Relaxed surfaces of Ti3Fe3N (Fd-3m)

Miller indices refer to the conventional cell with roughly a = 11.2 Å. A slab's termination, or an adsorbate's site, needn't be the most stable one. Unless it was free, the lattice is the bulk crystal's, which may come from another functional.

A (111) slab (24 Fe, 8 N and 24 Ti atoms, net moment 36.6 μB), relaxed in r2SCAN with the first 21 atoms held:
56
Lattice="7.8731 0 0 -3.9365 6.8183 0 0 0 26.0869" pbc="T T F"
Fe 1.968 1.136 10.983
N 5.905 1.136 10.983
Fe 0 4.546 10.983
Fe 3.937 4.546 10.983
Fe -1.968 5.682 11.745
Ti 4.408 0.272 12.171
Ti 7.402 0.272 12.171
Ti 5.905 2.865 12.171
Fe 0.69 2.671 12.309
Fe 3.247 2.671 12.309
Fe 1.968 4.885 12.309
Ti 1.968 0.592 13.778
Ti -0.471 4.817 13.778
Ti 4.408 4.817 13.778
N 0 0 14.197
N 3.937 0 14.197
N -1.968 3.409 14.197
Fe 1.968 3.409 14.197
Ti -0.471 2.001 14.616
Ti 4.408 2.001 14.616
Ti 1.968 6.226 14.616
Ti 4.426 0.282 7.533
Ti 7.384 0.282 7.533
Ti 5.905 2.844 7.533
N 0.014 2.281 7.723
N 3.922 2.281 7.723
Fe -1.968 5.682 7.661
N 1.968 5.666 7.723
Ti 1.968 1.683 8.237
Ti 0.473 4.272 8.237
Ti 3.463 4.272 8.237
Fe -1.968 4.213 9.603
Fe -3.24 6.416 9.603
Fe -0.697 6.416 9.603
Ti -0.457 2.009 9.855
Ti 4.394 2.009 9.855
Ti 1.968 6.21 9.855
Fe 1.968 3.409 10.197
Fe 1.968 1.944 16.109
Fe 0.699 4.142 16.109
Fe 3.237 4.142 16.109
Ti -1.968 3.947 16.204
Ti -3.471 6.549 16.204
Ti -0.466 6.549 16.204
Fe 5.905 1.136 16.669
Fe -0.015 2.264 17.461
Fe 3.952 2.264 17.461
N -1.968 5.682 17.463
Fe 1.968 5.699 17.461
Fe 1.968 3.409 18.267
Ti 1.968 0.646 18.484
Ti -0.424 4.79 18.484
Ti 4.361 4.79 18.484
Fe 4.624 0.397 18.804
Fe 7.186 0.397 18.804
Fe 5.905 2.615 18.804

A (110) slab (36 Fe, 12 N and 36 Ti atoms, net moment 57.9 μB), relaxed in r2SCAN with the first 28 atoms held:
84
Lattice="7.8731 0 0 0 11.1342 0 0 0 25.2313" pbc="T T F"
Fe 5.905 0.488 11.287
Fe 1.968 10.646 11.287
Ti 0.471 4.175 11.505
Ti 3.465 4.175 11.505
Ti 4.408 6.959 11.505
Ti 7.402 6.959 11.505
N 1.968 2.784 11.976
Fe 5.905 2.784 11.976
Fe 1.968 8.351 11.976
N 5.905 8.351 11.976
Ti 0.471 1.392 12.448
Ti 3.465 1.392 12.448
Ti 4.408 9.742 12.448
Ti 7.402 9.742 12.448
Fe 5.905 5.079 12.666
Fe 1.968 6.055 12.666
N 0 0 13.945
N 3.937 0 13.945
Ti 5.905 0.726 13.945
Fe 4.626 3.271 13.945
Fe 7.183 3.271 13.945
Ti 1.968 3.509 13.945
Fe 0 5.567 13.945
Fe 3.937 5.567 13.945
Ti 5.905 7.625 13.945
Fe 0.69 7.863 13.945
Fe 3.247 7.863 13.945
Ti 1.968 10.409 13.945
Fe 5.905 5.056 7.357
Fe 1.968 6.079 7.357
Ti 0.426 1.452 7.775
Ti 3.511 1.452 7.775
Ti 4.362 9.682 7.775
Ti 7.447 9.682 7.775
N 1.968 2.787 7.965
Fe 5.905 2.865 7.982
Fe 1.968 8.269 7.982
N 5.905 8.348 7.965
Ti 0.518 4.179 8.543
Ti 3.419 4.179 8.543
Ti 4.455 6.955 8.543
Ti 7.355 6.955 8.543
Fe 5.905 0.495 8.612
Fe 1.968 10.639 8.612
Fe 0 0 10.023
Fe 3.937 0 10.023
Fe 4.633 2.299 9.964
Fe 7.177 2.299 9.964
Ti 5.905 4.827 9.991
N 0 5.567 10.001
N 3.937 5.567 10.001
Ti 1.968 6.307 9.991
Fe 0.696 8.835 9.964
Fe 3.24 8.835 9.964
Ti 1.968 2.043 10.066
Ti 5.905 9.091 10.066
Fe 5.905 5.074 15.224
Fe 1.968 6.06 15.224
Ti 0.459 1.386 15.426
Ti 3.477 1.386 15.426
Ti 4.396 9.749 15.426
Ti 7.414 9.749 15.426
N 1.968 2.767 15.926
Fe 5.905 2.773 15.947
Fe 1.968 8.361 15.947
N 5.905 8.368 15.926
Ti 0.459 4.173 16.379
Ti 3.478 4.173 16.379
Ti 4.395 6.962 16.379
Ti 7.414 6.962 16.379
Fe 5.905 0.459 16.655
Fe 1.968 10.675 16.655
Ti 1.968 1.914 17.773
Ti 5.905 4.961 17.788
N 0 5.567 17.757
N 3.937 5.567 17.757
Ti 1.968 6.173 17.788
Ti 5.905 9.22 17.773
Fe 0 0 17.901
Fe 3.937 0 17.901
Fe 4.641 2.29 17.895
Fe 7.169 2.29 17.895
Fe 0.704 8.844 17.895
Fe 3.232 8.844 17.895

A (100) slab (24 Fe, 8 N and 24 Ti atoms, net moment 37.1 μB), relaxed in r2SCAN with the first 21 atoms held:
56
Lattice="7.8731 0 0 0 7.8731 0 0 0 25.1681" pbc="T T F"
Fe 1.968 1.968 10.859
N 5.905 1.968 10.859
Fe 1.968 5.905 10.859
N 5.905 5.905 10.859
Fe 0.69 3.937 11.347
Fe 3.247 3.937 11.347
Ti 5.905 3.937 11.585
Ti 4.408 1.497 12.251
Ti 7.402 1.497 12.251
Ti 4.408 6.376 12.251
Ti 7.402 6.376 12.251
Ti 1.968 0 12.917
Fe 1.968 2.658 13.155
Fe 1.968 5.215 13.155
N 0 0 13.643
N 3.937 0 13.643
Fe 0 3.937 13.643
Fe 3.937 3.937 13.643
Fe 5.905 2.658 14.131
Fe 5.905 5.215 14.131
Ti 5.905 0 14.368
Ti 5.905 3.937 7.553
Fe 5.905 1.216 7.668
Fe 5.905 6.657 7.668
Fe 3.963 0 8.079
Fe 7.846 0 8.079
N 3.975 3.937 8.191
N 7.834 3.937 8.191
Fe 1.968 1.257 8.635
Fe 1.968 6.616 8.635
Ti 1.968 3.937 8.737
Ti 4.394 2.429 9.429
Ti 7.416 2.429 9.429
Ti 4.394 5.444 9.429
Ti 7.416 5.444 9.429
Ti 5.905 0 10.164
Fe 0.685 0 10.382
Fe 3.251 0 10.382
Ti 0.459 1.504 15.004
Ti 3.477 1.504 15.004
Ti 0.459 6.369 15.004
Ti 3.477 6.369 15.004
Ti 1.968 3.937 15.666
Fe 4.633 3.937 16.009
Fe 7.177 3.937 16.009
Fe 5.905 1.904 16.431
Fe 5.905 5.969 16.431
N 1.968 1.988 16.455
N 1.968 5.885 16.455
Ti 1.968 0 16.988
Fe 4.624 0 17.027
Fe 7.186 0 17.027
Ti 0.359 2.432 17.627
Ti 3.577 2.432 17.627
Ti 0.359 5.441 17.627
Ti 3.577 5.441 17.627
